Relaxed point defects in Ba2ZnCu2Te2O2 (Cmce)

Each is one defect in a periodic cell, named by the atoms that it adds and removes. Nearby atoms may have rearranged, and its site needn't be the most stable one. Unless it was free, the lattice is the bulk crystal's, which may come from another functional.

O in place of one Cu atom (Ba16Cu15O17Te16Zn8, charge -3), relaxed in r2SCAN:
72
Lattice="10.1285 -3.0601 -6.1205 10.1285 3.0601 6.1205 0 -12.2406 0" pbc="T T T"
Zn 10.208 -9.38 -5.965
O 10.216 -7.851 -4.865
O 10.072 -13.995 -4.788
O 9.926 -10.824 -4.503
O 10.238 -4.85 -4.382
Zn 10.361 -6.29 -3.221
Te 6.628 -12.295 -3.116
Zn 9.969 -12.29 -3.072
Te 14.733 -12.217 -3.077
Ba 8.437 -9.129 -3.108
Te 13.583 -6.19 -3.073
Te 6.547 -6.135 -3.12
Ba 8.447 -3.211 -3.065
Ba 11.953 -2.877 -3.111
O 11.853 -12.345 -3.041
Ba 12.001 -9.528 -2.995
O 10.227 -7.481 -1.811
Cu 15.199 -4.592 -1.694
Cu 5.056 -4.473 -1.679
Cu 5.08 -1.682 -1.668
Cu 5.137 -10.705 -1.596
Cu 15.192 -7.737 -1.636
O 9.797 -1.457 -1.636
Cu 5.075 -7.609 -1.493
O 10.063 -10.55 -1.375
Cu 15.456 -1.821 -1.386
Cu 15.342 -10.462 -1.32
O 10.208 -4.379 -1.257
Ba 11.988 -12.266 -0.419
Te 6.744 -9.158 -0.184
Zn 10.083 -2.883 -0.153
Ba 18.627 -3.102 -0.079
Ba 1.796 -2.998 -0.119
Ba 8.283 -12.254 -0.049
Ba 18.523 -9.177 -0.008
Te 3.526 -6.06 -0.019
Ba 8.497 -6.147 -0.044
Ba 11.88 -6.141 0.028
Te 16.667 -6.139 -0.03
Te 6.585 -3.124 -0.009
Te 13.691 -3.148 -0.022
Te 3.688 -0.052 -0.033
Te 16.913 -0.046 0.044
Zn 10.045 -9.346 0.053
Te 13.705 -9.109 0.097
Ba 1.954 -9.249 0.456
Cu 5.345 -7.454 1.213
O 10.134 -7.936 1.257
O 10.172 -1.714 1.317
Cu 15.275 -10.79 1.406
Cu 15.224 -1.536 1.374
O 10.085 -10.906 1.621
Cu 5.089 -4.637 1.599
Cu 5.07 -1.61 1.637
Cu 15.224 -7.49 1.75
Cu 15.158 -4.78 1.66
O 10.238 -4.861 1.828
Zn 10.156 -0.143 2.769
Te 13.626 -0.002 2.873
Ba 8.229 -9.198 2.999
Te 6.768 -6.033 3.033
Ba 11.942 -3.053 3.03
Te 6.761 -0.151 3.027
Ba 11.778 -9.201 3.062
Ba 8.478 -3.07 3.059
Te 13.554 -6.128 3.217
Zn 10.24 -5.991 3.314
O 10.262 -1.267 4.26
O 10.112 -7.48 4.448
O 10.193 -4.404 4.776
O 10.12 1.787 4.794
Zn 10.054 -9.04 5.996

O in place of one Cu atom (Ba16Cu15O17Te16Zn8, charge -2, atomic moments summing to 0.7 μB), relaxed in r2SCAN:
72
Lattice="10.1285 -3.0601 -6.1205 10.1285 3.0601 6.1205 0 -12.2406 0" pbc="T T T"
Zn 10.294 -9.333 -5.991
Zn 10.078 -3.114 -6.037
O 10.202 -7.9 -4.811
O 9.917 -13.898 -4.715
O 10.209 -10.908 -4.381
O 10.092 -4.759 -4.406
Ba 12.025 -3.032 -3.362
Zn 10.068 -12.398 -3.222
Te 13.755 -12.202 -3.064
Te 13.668 -6.174 -3.067
Ba 8.349 -3.063 -3.059
Te 6.768 -12.183 -3.048
Ba 11.904 -9.2 -2.976
Ba 8.482 -9.098 -2.973
Te 6.531 -6.085 -2.99
Zn 10.192 -5.918 -2.941
O 10.188 -7.338 -1.752
Cu 5.199 -1.728 -1.728
O 10.151 -1.342 -1.75
Cu 5.284 -10.42 -1.625
Cu 15.26 -4.662 -1.595
Cu 15.162 -10.604 -1.451
Cu 15.223 -1.464 -1.476
Cu 5.082 -7.697 -1.409
Cu 15.164 -7.68 -1.382
Cu 5.029 -4.489 -1.395
O 10.181 -4.388 -1.412
O 10.143 -10.427 -1.205
Zn 10.199 -2.919 -0.251
Te 13.595 -3.095 -0.149
O 1.888 -12.219 0.006
Ba 11.854 -12.222 -0.035
Ba 1.843 -9.421 0.009
Ba 18.517 -9.136 -0.035
Te 3.438 -6.133 -0.027
Ba 11.903 -6.134 0.037
Ba 1.793 -2.909 -0.025
Te 4.351 -0.012 -0.018
Te 16.707 -12.197 0.072
Te 13.624 -9.176 0.138
Te 6.733 -9.075 0.064
Ba 8.448 -6.1 0.052
Te 16.697 -6.121 0.083
Ba 18.539 -3.15 0.101
Te 6.695 -3.092 0.056
Ba 8.328 0.027 0.065
Zn 10.134 -9.287 0.275
O 10.139 -1.769 1.208
O 10.175 -7.816 1.423
Cu 5.032 -4.64 1.397
Cu 15.186 -1.709 1.357
Cu 5.078 -7.58 1.457
Cu 15.178 -4.427 1.463
Cu 15.216 -7.716 1.641
Cu 15.266 -10.598 1.661
O 10.103 -10.844 1.766
O 10.183 -4.824 1.781
Cu 5.275 -1.609 1.82
Ba 11.87 -3.005 3.004
Te 13.698 -0.049 2.976
Ba 8.309 -9.086 3.139
Zn 10.167 -6.111 3.104
Te 13.686 -6.061 3.053
Te 6.545 -6.034 3.082
Ba 8.468 -3.009 3.093
Te 6.719 0.041 3.209
Zn 9.977 0.229 3.243
Ba 11.92 -9.161 3.363
O 10.22 -1.267 4.336
O 10.073 -7.411 4.418
O 10.179 -4.395 4.809
O 9.879 1.688 4.766

O in place of one Zn atom (Ba16Cu16O17Te16Zn7, charge -2), loosely relaxed in r2SCAN:
72
Lattice="10.1285 -3.0601 -6.1205 10.1285 3.0601 6.1205 0 -12.2406 0" pbc="T T T"
Zn 10.08 -9.354 -5.965
O 10.069 -7.881 -4.809
O 10.144 -13.672 -4.471
O 10.104 -10.788 -4.398
O 10.104 -4.834 -4.223
Te 13.653 -12.116 -3.152
Ba 11.838 -2.997 -3.197
Zn 10.127 -12.268 -3.092
Ba 11.838 -9.095 -3.071
Te 13.666 -6.006 -3.147
Ba 8.416 -3.087 -3.11
Te 6.561 -12.328 -2.975
Ba 8.36 -9.207 -2.976
Te 6.558 -6.188 -2.908
Zn 10.108 -6.07 -2.904
Cu 15.224 -7.489 -1.719
O 10.122 -7.433 -1.689
Cu 5.03 -4.419 -1.656
Cu 15.19 -1.373 -1.702
Cu 5.121 -10.511 -1.633
O 10.124 -1.322 -1.587
Cu 15.173 -10.845 -1.381
O 10.127 -10.504 -1.407
Cu 15.187 -4.746 -1.37
Cu 5.037 -1.716 -1.37
Cu 5.052 -7.733 -1.258
O 10.136 -4.369 -1.267
Te 3.597 -12.152 -0.085
Ba 11.899 -12.186 -0.08
Te 13.682 -9.056 -0.103
Te 13.653 -2.975 -0.099
Zn 10.152 -2.884 -0.124
Ba 1.74 -9.222 0.019
Ba 11.866 -6.059 0.018
Te 3.473 -5.992 -0.036
Ba 1.543 -2.911 -0.038
Ba 8.309 -0.053 0
Zn 10.09 -9.373 0.116
Ba 18.56 -9.379 0.089
Te 16.727 -6.269 0.09
Ba 8.429 -6.181 0.12
Te 6.612 -3.175 0.078
Ba 18.405 -3.212 0.139
Te 16.652 -0.12 0.105
Te 6.613 -9.243 0.165
O 10.178 -7.919 1.289
Cu 15.188 -10.588 1.365
Cu 5.081 -7.447 1.407
Cu 15.24 -4.425 1.358
O 10.141 -1.717 1.357
Cu 5.13 -1.406 1.398
O 10.046 -10.969 1.475
Cu 5.037 -10.859 1.71
Cu 15.181 -7.761 1.688
Cu 5.046 -4.739 1.702
Cu 15.12 -1.671 1.724
O 10.137 -4.783 1.788
Zn 10.137 -0.041 2.893
Ba 12.051 -8.922 2.958
Te 13.741 -5.93 3.011
Te 13.626 0.119 2.977
Ba 8.379 -3.057 3.114
Ba 11.858 -2.965 3.063
Ba 8.543 -9.216 3.237
Te 6.621 -6.211 3.173
Zn 10.144 -5.945 3.215
Te 6.607 -0.072 3.168
O 10.642 1.575 4.123
O 10.051 -1.312 4.304
O 10.22 -7.37 4.358
O 10.129 -4.413 4.806
O 9.648 1.725 5.212

O in place of one Zn atom (Ba16Cu16O17Te16Zn7, charge -4), relaxed in r2SCAN:
72
Lattice="10.1285 -3.0601 -6.1205 10.1285 3.0601 6.1205 0 -12.2406 0" pbc="T T T"
Zn 10.035 -9.334 -6.028
O 10.138 -7.882 -4.85
O 10.333 -13.635 -4.513
O 10.149 -10.757 -4.349
O 10.243 -4.862 -4.328
Ba 8.381 -3.026 -3.618
Te 13.586 -12.195 -3.199
Ba 11.854 -3.043 -3.218
Zn 10.27 -12.271 -3.133
Ba 11.855 -9.108 -3.062
Te 13.796 -6.119 -3.052
Te 6.652 -12.15 -3.003
Ba 8.438 -9.153 -3.006
Te 6.641 -6.187 -3.005
Zn 10.139 -5.982 -2.895
Cu 14.998 -10.417 -1.795
Cu 14.984 -1.78 -1.842
O 10.141 -7.398 -1.726
Cu 5.097 -4.584 -1.577
Cu 5.13 -1.569 -1.599
O 10.264 -1.294 -1.639
Cu 15.268 -7.645 -1.389
Cu 15.291 -4.584 -1.422
O 10.179 -4.426 -1.382
Cu 5.159 -10.524 -1.335
O 10.172 -10.445 -1.31
Cu 5.149 -7.818 -1.338
Zn 10.165 -2.901 -0.287
Te 6.786 -3.083 -0.177
Ba 18.542 -9.614 0.037
Ba 1.721 -9.217 -0.04
Te 13.566 -9.082 0.019
Te 3.602 -6.127 -0.008
Ba 8.436 -6.148 0.049
Ba 11.858 -6.139 0.039
Te 16.895 -6.118 0.014
Te 13.564 -3.178 -0.045
Ba 1.654 -3.101 0.018
Ba 18.546 -2.652 -0.021
Te 3.654 -0.029 -0.021
Ba 8.526 -0.012 -0.009
Ba 12.074 -0.011 -0.017
Te 15.681 -0.004 -0.001
O 18.583 0.002 0.016
Zn 10.153 -9.366 0.239
Te 6.771 -9.177 0.207
O 10.179 -1.818 1.242
Cu 5.132 -4.44 1.342
O 10.17 -7.864 1.356
Cu 15.288 -7.7 1.411
Cu 15.283 -4.537 1.401
Cu 5.18 -1.712 1.354
O 10.274 -10.969 1.584
Cu 5.085 -10.739 1.574
Cu 5.127 -7.584 1.592
O 10.142 -4.835 1.743
Cu 14.995 -10.448 1.833
Cu 14.988 -1.828 1.785
Te 13.815 -6.116 3.04
Te 6.652 -6.01 3.049
Ba 8.454 -3.024 3.024
Te 6.643 -0.078 3.012
Zn 10.13 -6.082 3.082
Ba 11.86 -3.081 3.052
Zn 10.255 0.07 3.105
Ba 11.818 -9.177 3.169
Te 13.577 -0.022 3.175
Ba 8.373 -9.196 3.631
O 10.242 -7.386 4.34
O 10.169 -1.454 4.251
O 10.3 1.423 4.495
O 10.152 -4.442 4.793

O in place of one Zn atom (Ba16Cu16O17Te16Zn7, charge -3, atomic moments summing to 0.7 μB), relaxed in r2SCAN:
72
Lattice="10.1285 -3.0601 -6.1205 10.1285 3.0601 6.1205 0 -12.2406 0" pbc="T T T"
Zn 10.062 -9.321 -6.036
O 10.14 -7.87 -4.861
O 10.281 -13.672 -4.542
O 10.143 -10.773 -4.359
O 10.222 -4.846 -4.346
Ba 8.408 -3.029 -3.492
Zn 10.238 -12.293 -3.157
Te 13.599 -12.199 -3.151
Ba 11.878 -3.046 -3.228
Ba 11.854 -9.112 -3.058
Te 6.654 -12.162 -3.012
Ba 8.44 -9.15 -3.002
Te 6.637 -6.173 -3.017
Te 13.781 -6.12 -3.043
Zn 10.155 -5.974 -2.91
Cu 15.025 -1.736 -1.798
Cu 15.034 -10.459 -1.744
O 10.153 -7.388 -1.733
O 10.229 -1.3 -1.658
Cu 5.09 -4.58 -1.566
Cu 5.136 -1.59 -1.605
Cu 5.16 -10.521 -1.366
Cu 5.145 -7.796 -1.359
Cu 15.261 -7.65 -1.389
Cu 15.285 -4.59 -1.422
O 10.177 -4.413 -1.398
O 10.17 -10.45 -1.297
Zn 10.155 -2.902 -0.286
Te 6.771 -3.089 -0.159
Ba 18.548 -9.496 0.028
Ba 1.74 -9.233 -0.034
Te 13.586 -9.115 0.026
Te 3.587 -6.128 -0.007
Ba 8.44 -6.146 0.042
Ba 11.872 -6.14 0.035
Te 16.882 -6.123 0.015
Ba 1.692 -3.074 0.017
Te 13.585 -3.143 -0.049
Ba 18.573 -2.79 -0.017
Te 3.679 -0.025 -0.022
Ba 8.484 -0.011 -0.004
Ba 12.008 -0.012 -0.013
Te 15.962 -0.004 0.002
O 18.324 -0.005 0.006
Zn 10.149 -9.36 0.238
Te 6.75 -9.171 0.19
O 10.176 -1.813 1.234
O 10.166 -7.874 1.374
Cu 15.28 -7.696 1.417
Cu 5.119 -4.46 1.366
Cu 15.277 -4.535 1.403
Cu 5.174 -1.715 1.374
O 10.238 -10.957 1.606
Cu 5.09 -10.717 1.587
Cu 5.104 -7.597 1.586
O 10.15 -4.846 1.747
Cu 15.02 -1.795 1.737
Cu 15.049 -10.484 1.789
Te 13.8 -6.109 3.036
Ba 11.857 -3.078 3.048
Ba 8.451 -3.031 3.021
Te 6.641 -0.068 3.024
Zn 10.134 -6.097 3.084
Te 6.638 -6.033 3.053
Te 13.601 -0.022 3.13
Zn 10.238 0.099 3.132
Ba 11.856 -9.172 3.184
Ba 8.407 -9.198 3.489
O 10.159 -1.431 4.266
O 10.217 -7.399 4.356
O 10.27 1.462 4.529
O 10.147 -4.449 4.803

Te in place of one Ba atom (Ba15Cu16O16Te17Zn8, charge -2), loosely relaxed in r2SCAN:
72
Lattice="10.1285 -3.0601 -6.1205 10.1285 3.0601 6.1205 0 -12.2406 0" pbc="T T T"
Zn 10.089 -9.35 -5.905
O 10.167 -14.01 -4.879
O 10.171 -7.866 -4.812
O 10.144 -4.8 -4.412
O 10.088 -10.899 -4.309
Te 6.68 -5.968 -3.159
Ba 8.373 -2.939 -3.162
Te 6.581 -12.291 -3.127
Ba 11.937 -9.072 -3.088
Te 13.787 -6.116 -3.082
Ba 11.83 -3.091 -3.111
Te 13.625 -12.303 -2.97
Zn 10.027 -5.996 -3.019
Ba 8.377 -9.124 -2.899
Zn 10.14 -11.974 -2.704
Cu 4.917 -7.4 -2.011
Cu 4.817 -10.934 -1.818
O 10.058 -7.348 -1.773
O 10.232 -1.401 -1.79
Cu 15.165 -10.646 -1.557
Cu 15.215 -1.717 -1.469
Cu 5.138 -1.568 -1.507
O 10.639 -10.478 -1.433
Cu 5.235 -4.45 -1.387
Cu 15.212 -7.544 -1.342
Cu 15.251 -4.669 -1.328
O 10.034 -4.318 -1.338
Zn 9.912 -2.727 -0.236
Te 16.739 -12.237 -0.129
Te 5.89 -8.916 -0.076
Ba 11.766 -6.138 -0.066
Ba 1.721 -3.117 -0.082
Ba 18.587 -3.082 -0.051
Te 7.812 -10.914 0.014
Ba 1.8 -9.221 0.025
Te 13.594 -9.191 -0.041
Ba 18.575 -9.223 0.044
Te 3.683 -6.154 -0.037
Ba 8.342 -6.12 0.014
Te 13.577 -3.147 0
Te 6.824 -2.913 0.014
Te 3.546 -0.067 0.004
Ba 11.88 -0.077 0.03
Zn 10.081 -9.567 0.218
Te 16.824 -6.14 0.162
O 10.102 -7.95 1.33
Cu 15.202 -1.554 1.303
Cu 15.237 -10.682 1.387
Cu 15.191 -7.79 1.443
Cu 5.209 -4.508 1.385
O 10.264 -1.831 1.404
Cu 15.225 -4.515 1.526
Cu 5.156 -1.533 1.478
O 10.506 -10.919 1.798
O 10.08 -4.953 1.802
Cu 4.919 -7.473 1.903
Cu 4.773 -11.166 1.999
Zn 10.114 -0.253 2.739
Zn 10.149 -6.426 2.912
Te 13.589 -6.162 2.905
Ba 8.378 -9.331 3.017
Te 13.804 -0.082 3.044
Ba 11.968 -9.295 3.093
Te 6.637 -6.047 3.139
Ba 11.831 -3.167 3.084
Ba 8.449 -3.14 3.107
Te 6.648 -0.178 3.183
O 10.134 -1.315 4.292
O 10.185 -7.545 4.398
O 10.134 1.72 4.801
O 10.18 -4.416 4.929
Zn 10.144 -9.138 6.009

Te in place of one Ba atom (Ba15Cu16O16Te17Zn8, charge -4), relaxed in r2SCAN:
72
Lattice="10.1285 -3.0601 -6.1205 10.1285 3.0601 6.1205 0 -12.2406 0" pbc="T T T"
Zn 10.059 -9.327 -5.834
O 10.147 -13.977 -4.882
O 10.101 -7.771 -4.804
O 10.155 -4.768 -4.459
O 10.077 -10.862 -4.318
Zn 10.09 -6.152 -3.244
Ba 11.983 -3.09 -3.182
Te 13.564 -12.19 -3.083
Te 13.722 -6.166 -3.13
Te 6.669 -6.013 -3.115
Ba 8.479 -2.966 -3.075
Ba 11.969 -9.067 -3.033
Te 6.705 -12.212 -2.882
Ba 8.392 -9.156 -2.766
Zn 10.209 -11.96 -2.694
O 10.413 -1.43 -1.867
Cu 4.93 -7.4 -1.755
O 10.091 -7.311 -1.816
Cu 15.168 -10.745 -1.63
Cu 5.051 -10.616 -1.558
Cu 5.151 -1.7 -1.624
O 10.503 -10.383 -1.463
Cu 15.219 -7.484 -1.354
Cu 5.131 -4.599 -1.398
O 10.08 -4.293 -1.318
Cu 14.995 -1.342 -1.337
Cu 15.072 -4.852 -1.231
Zn 10.129 -2.732 -0.251
Ba 1.611 -3.037 -0.241
Ba 11.743 -6.154 -0.065
Ba 18.476 -3.028 -0.132
Te 3.55 -0.069 -0.118
Te 16.692 -12.148 0.044
Ba 1.748 -9.192 -0.009
Te 13.717 -9.165 -0.007
Te 6.234 -8.84 0.006
Te 3.383 -6.06 -0.023
Ba 8.353 -6.086 -0.02
Te 13.506 -3.165 0.03
Te 6.678 -3.05 0.043
Ba 11.976 -0.036 -0.016
Ba 18.508 -9.165 0.099
Te 16.824 -6.124 0.216
Zn 9.953 -9.772 0.334
Te 8.238 -11.887 0.435
Cu 5.802 -11.365 0.824
O 9.948 -8.027 1.328
Cu 15.187 -1.673 1.324
Cu 5.138 -4.716 1.372
O 10.47 -1.918 1.391
Cu 5.093 -1.52 1.453
Cu 15.286 -7.848 1.618
Cu 15.198 -4.451 1.563
Cu 15.253 -10.534 1.71
Cu 4.904 -7.394 1.738
O 10.847 -10.889 1.791
O 10.054 -4.974 1.803
Zn 9.908 -0.234 2.463
Zn 9.967 -6.419 2.928
Ba 8.214 -9.374 2.996
Te 13.661 -6.13 2.961
Te 13.784 -0.131 3.003
Ba 11.948 -9.179 3.091
Ba 11.799 -3.199 3.103
Ba 8.36 -2.994 3.083
Te 6.634 -6.051 3.154
Te 6.177 -0.034 3.373
O 9.971 -1.174 4.163
O 10.101 -7.486 4.428
O 10.007 1.806 4.764
O 10.079 -4.347 4.939
Zn 10.051 -9.072 5.983

Te in place of one Ba atom (Ba15Cu16O16Te17Zn8, charge -3, atomic moments summing to 0.7 μB), relaxed in r2SCAN:
72
Lattice="10.1285 -3.0601 -6.1205 10.1285 3.0601 6.1205 0 -12.2406 0" pbc="T T T"
Zn 10.067 -9.316 -5.846
O 10.142 -13.976 -4.876
O 10.091 -7.768 -4.803
O 10.139 -4.772 -4.462
O 10.072 -10.852 -4.319
Zn 10.087 -6.172 -3.26
Te 13.687 -6.192 -3.158
Ba 11.941 -3.088 -3.181
Te 13.547 -12.189 -3.105
Te 6.665 -6.022 -3.099
Ba 8.458 -2.975 -3.074
Ba 11.927 -9.097 -3.005
Te 6.715 -12.193 -2.853
Ba 8.369 -9.137 -2.803
Zn 10.163 -11.974 -2.721
O 10.094 -7.317 -1.816
O 10.361 -1.409 -1.837
Cu 15.163 -10.75 -1.655
Cu 4.931 -7.438 -1.745
Cu 5.139 -1.686 -1.605
Cu 5.051 -10.597 -1.532
O 10.392 -10.418 -1.434
Cu 15.227 -7.515 -1.393
Cu 5.126 -4.609 -1.39
Cu 15.009 -1.29 -1.378
Cu 15.05 -4.915 -1.31
O 10.093 -4.285 -1.313
Ba 1.632 -3.046 -0.229
Zn 10.132 -2.735 -0.243
Ba 11.752 -6.148 -0.081
Ba 18.488 -3.015 -0.128
Te 3.529 -0.059 -0.12
Ba 1.737 -9.185 -0.023
Te 13.734 -9.169 -0.009
Te 6.262 -8.856 0.025
Te 3.385 -6.077 -0.022
Ba 8.37 -6.082 -0.021
Te 13.594 -3.168 -0.033
Te 6.674 -3.05 0.041
Ba 12.003 -0.041 -0.037
Te 16.688 -12.134 0.052
Ba 18.505 -9.157 0.098
Te 16.816 -6.108 0.173
Zn 9.95 -9.756 0.35
Te 8.177 -11.906 0.615
Cu 5.734 -11.321 0.883
O 9.949 -8.026 1.344
Cu 15.208 -1.672 1.341
Cu 5.137 -4.723 1.362
O 10.517 -1.888 1.372
Cu 5.039 -1.56 1.423
Cu 15.313 -7.842 1.605
Cu 15.207 -4.465 1.588
Cu 15.255 -10.515 1.739
Cu 4.904 -7.395 1.739
O 10.859 -10.899 1.756
O 10.079 -4.961 1.799
Zn 10 -0.229 2.52
Zn 10.003 -6.414 2.917
Te 13.665 -6.147 2.95
Te 13.792 -0.126 3.006
Ba 8.226 -9.304 3.053
Ba 11.96 -9.192 3.082
Te 6.637 -6.047 3.142
Ba 11.84 -3.201 3.086
Ba 8.395 -3.007 3.076
Te 6.164 -0.015 3.319
O 9.997 -1.187 4.186
O 10.097 -7.486 4.42
O 10.022 1.808 4.761
O 10.092 -4.338 4.931
Zn 10.064 -9.074 5.99

Te in place of one Cu atom (Ba16Cu15O16Te17Zn8, charge +1), loosely relaxed in r2SCAN:
72
Lattice="10.1285 -3.0601 -6.1205 10.1285 3.0601 6.1205 0 -12.2406 0" pbc="T T T"
O 10.188 -14.026 -4.935
O 10.145 -7.864 -4.798
O 10.191 -10.91 -4.365
O 10.111 -4.851 -4.322
Ba 8.329 -9.15 -3.123
Ba 11.851 -9.073 -3.107
Te 13.647 -6.049 -3.103
Ba 8.35 -3.06 -3.067
Ba 11.704 -3.013 -3.119
Te 6.71 -12.281 -3.037
Te 6.54 -6.126 -3.048
Zn 10.116 -6.081 -2.952
Zn 10.063 -12.039 -2.888
Te 13.808 -11.789 -2.879
Cu 5.201 -10.504 -1.749
O 10.119 -7.459 -1.7
Cu 5.262 -1.824 -1.744
O 10.086 -1.274 -1.747
Cu 15.217 -7.601 -1.647
Cu 5.073 -4.464 -1.619
Cu 5.029 -7.693 -1.466
Cu 15.191 -1.401 -1.427
O 10.079 -10.502 -1.346
Cu 15.098 -4.86 -1.274
O 10.089 -4.402 -1.318
Cu 15.424 -10.453 -1.216
Te 3.673 -12.342 -0.466
Zn 9.962 -9.024 -0.186
Te 6.71 -9.126 -0.091
Te 3.54 -6.022 -0.051
Te 13.597 -3.026 -0.116
Ba 11.783 -12.214 0.024
Ba 18.592 -9.184 0.025
Ba 1.796 -9.15 0.013
Te 13.656 -9.058 -0.015
Zn 0.059 -6.1 -0.01
Ba 8.325 -6.094 0.001
Ba 11.887 -6.078 -0.004
Zn 10.101 -3.111 0.021
Ba 1.76 -3.023 -0.012
Te 16.729 -6.247 0.091
Te 6.62 -3.121 0.069
Ba 18.553 -3.083 0.146
Ba 8.319 -0.04 0.089
Te 16.796 -0.008 0.051
O 10.077 -7.869 1.297
Cu 5.204 -7.462 1.326
O 10.109 -1.799 1.315
Cu 15.175 -4.501 1.393
Cu 15.178 -1.651 1.435
Cu 5.076 -1.563 1.443
Cu 15.234 -10.567 1.474
Cu 15.188 -7.754 1.715
O 10.159 -4.841 1.742
Cu 5.049 -4.688 1.667
O 10.029 -11.006 1.788
Te 4.582 -11.16 1.998
Ba 11.795 -9.217 2.888
Te 13.671 0.009 2.912
Ba 8.279 -9.254 3.009
Zn 10.126 -6.247 2.967
Te 13.642 -6.047 2.995
Ba 11.921 -3.043 3.035
Te 6.696 -6.135 3.091
Ba 8.474 -3.163 3.115
Zn 10.084 0.028 3.193
Te 6.678 -0.307 3.394
O 10.129 -7.523 4.332
O 10.167 -1.355 4.431
O 10.203 -4.395 4.841
O 10.109 1.679 4.756
Zn 10.115 -9.086 5.89

Ba in place of one O atom (Ba17Cu16O15Te16Zn8, charge +2), loosely relaxed in r2SCAN:
72
Lattice="10.1285 -3.0601 -6.1205 10.1285 3.0601 6.1205 0 -12.2406 0" pbc="T T T"
Zn 10.122 -15.238 -6.015
O 10.15 -7.835 -4.746
O 10.08 -4.91 -4.291
Ba 8.637 -12.799 -4.207
O 10.347 -10.987 -4.225
Zn 10.159 -6.384 -3.178
Ba 12.101 -9.098 -3.138
Te 6.452 -6.336 -3.067
Te 13.775 -6.043 -3.106
Te 13.58 -12.307 -2.991
Ba 8.5 -9.25 -3.008
Ba 8.292 -3.526 -2.895
Ba 11.802 -3.126 -2.949
Te 6 -12.082 -2.691
Zn 10.924 -11.93 -2.61
O 9.911 -1.291 -2.19
O 10.215 -7.573 -1.749
Cu 15.108 -10.806 -1.451
Cu 15.197 -7.59 -1.51
Cu 4.98 -7.787 -1.391
Cu 5.142 -4.679 -1.429
Cu 15.304 -4.679 -1.425
Cu 15.21 -1.362 -1.359
O 10.123 -4.461 -1.281
O 10.329 -10.632 -1.229
Cu 4.688 -10.379 -1.192
Cu 4.896 -1.641 -1.131
Ba 11.993 -6.14 -0.212
Ba 1.684 -9.081 -0.102
Te 3.415 -6.116 -0.091
Te 6.674 -9.245 0.028
Te 13.596 -9.199 -0.015
Ba 8.405 -6.251 0.01
Te 16.894 -6.266 0.019
Te 6.678 -3.091 0.046
Te 13.765 -3.084 0.009
Ba 18.435 -3.007 0.042
Ba 8.485 -0.071 -0.019
Te 16.801 -12.081 0.077
Zn 10.487 -9.26 0.051
Ba 1.749 -2.987 0.055
Zn 10.122 -3.324 0.185
Te 3.35 0.039 0.171
Ba 12.029 -0.08 0.309
Cu 4.786 -7.954 1.248
O 10.159 -1.787 1.219
O 10.263 -7.838 1.257
Cu 15.188 -4.835 1.348
Cu 4.896 -4.471 1.261
Cu 15.126 -7.607 1.399
Cu 5.051 -10.722 1.464
Cu 15.238 -1.491 1.525
Cu 5.143 -1.407 1.451
Cu 15.181 -10.664 1.579
O 10.092 -4.766 1.667
O 10.233 -10.908 1.78
Zn 10.588 -6.319 2.607
Te 6.138 -6.218 2.776
Ba 8.477 -9.194 3.024
Te 13.553 -6.072 2.967
Ba 11.885 -3.022 3.029
Ba 8.382 -2.886 3.006
Te 6.55 0.084 3.129
Ba 12.07 -9.212 3.158
Te 13.76 -0.043 3.184
Zn 10.157 0.245 3.33
O 10.286 -7.37 4.128
O 10.09 -1.286 4.442
O 10.18 -4.216 4.773
O 10.137 1.708 4.785
Ba 8.382 -5.969 4.943
Zn 10.171 -2.826 5.996

Ba in place of one O atom (Ba17Cu16O15Te16Zn8, charge +4), loosely relaxed in r2SCAN:
72
Lattice="10.1285 -3.0601 -6.1205 10.1285 3.0601 6.1205 0 -12.2406 0" pbc="T T T"
Ba 9.765 -14.36 -4.88
O 10.112 -7.789 -4.787
O 10.024 -11.459 -4.519
O 10.063 -4.603 -4.194
Te 6.587 -12.17 -3.054
Ba 8.298 -9.065 -3.113
Te 6.525 -6.11 -3.084
Te 13.567 -12.312 -3.033
Ba 11.827 -9.164 -3.046
Te 13.524 -6.182 -2.989
Zn 10.089 -6.073 -3.018
Zn 9.96 -11.981 -2.732
Ba 12.042 -3.213 -2.651
Ba 8.035 -3.252 -2.465
O 10.031 -1.548 -2.243
Cu 15.341 -10.931 -1.782
O 10.07 -7.471 -1.772
Cu 15.326 -7.472 -1.652
Cu 5.018 -7.594 -1.576
Cu 15.104 -4.531 -1.626
Cu 4.953 -1.326 -1.577
Cu 5.033 -4.678 -1.47
Cu 5.034 -10.833 -1.381
O 10.065 -10.595 -1.366
Cu 15.171 -1.37 -1.308
O 10.1 -4.485 -1.174
Te 13.966 -9.263 -0.229
Ba 18.251 -8.735 -0.167
Te 6.605 -9.174 -0.057
Ba 1.849 -8.835 -0.052
Te 16.687 -5.867 -0.061
Ba 11.896 -6.251 0.018
Ba 8.349 -6.213 0.023
Ba 18.51 -2.879 0.04
Ba 11.889 -0.133 0.035
Te 3.311 -12.161 0.088
Te 16.846 -12.095 0.073
Zn 9.951 -9.371 0.097
Te 3.588 -6.095 0.096
Ba 1.813 -3.037 0.063
Ba 8.271 -0.094 0.128
Te 13.76 -3.098 0.171
Te 6.254 -2.953 0.173
Zn 10.193 -3.355 0.287
O 10.163 -7.935 1.349
O 10.115 -1.789 1.253
Cu 15.208 -7.503 1.362
Cu 5.041 -10.537 1.465
Cu 15.227 -1.342 1.479
O 10.16 -10.924 1.616
Cu 5.091 -7.791 1.635
Cu 15.249 -10.794 1.657
Cu 15.154 -4.738 1.722
Cu 4.994 -4.631 1.738
O 10.182 -4.852 1.781
Cu 4.978 -1.518 1.89
Ba 12.257 -9.259 2.437
Zn 10.233 -6.247 3.03
Te 6.654 -6.13 2.997
Ba 8.373 -2.953 3.03
Ba 8.379 -9.168 3.067
Te 13.64 -6.245 3.122
Ba 11.924 -3.05 3.113
Te 13.649 -0.018 3.127
Te 6.466 0.173 3.089
Zn 10.257 0.203 3.18
O 10.144 -1.257 4.398
O 10.177 -7.405 4.572
O 10.179 1.675 4.638
O 10.091 -4.231 4.811
Zn 11.162 -9.031 4.998
Zn 10.079 -2.723 5.912
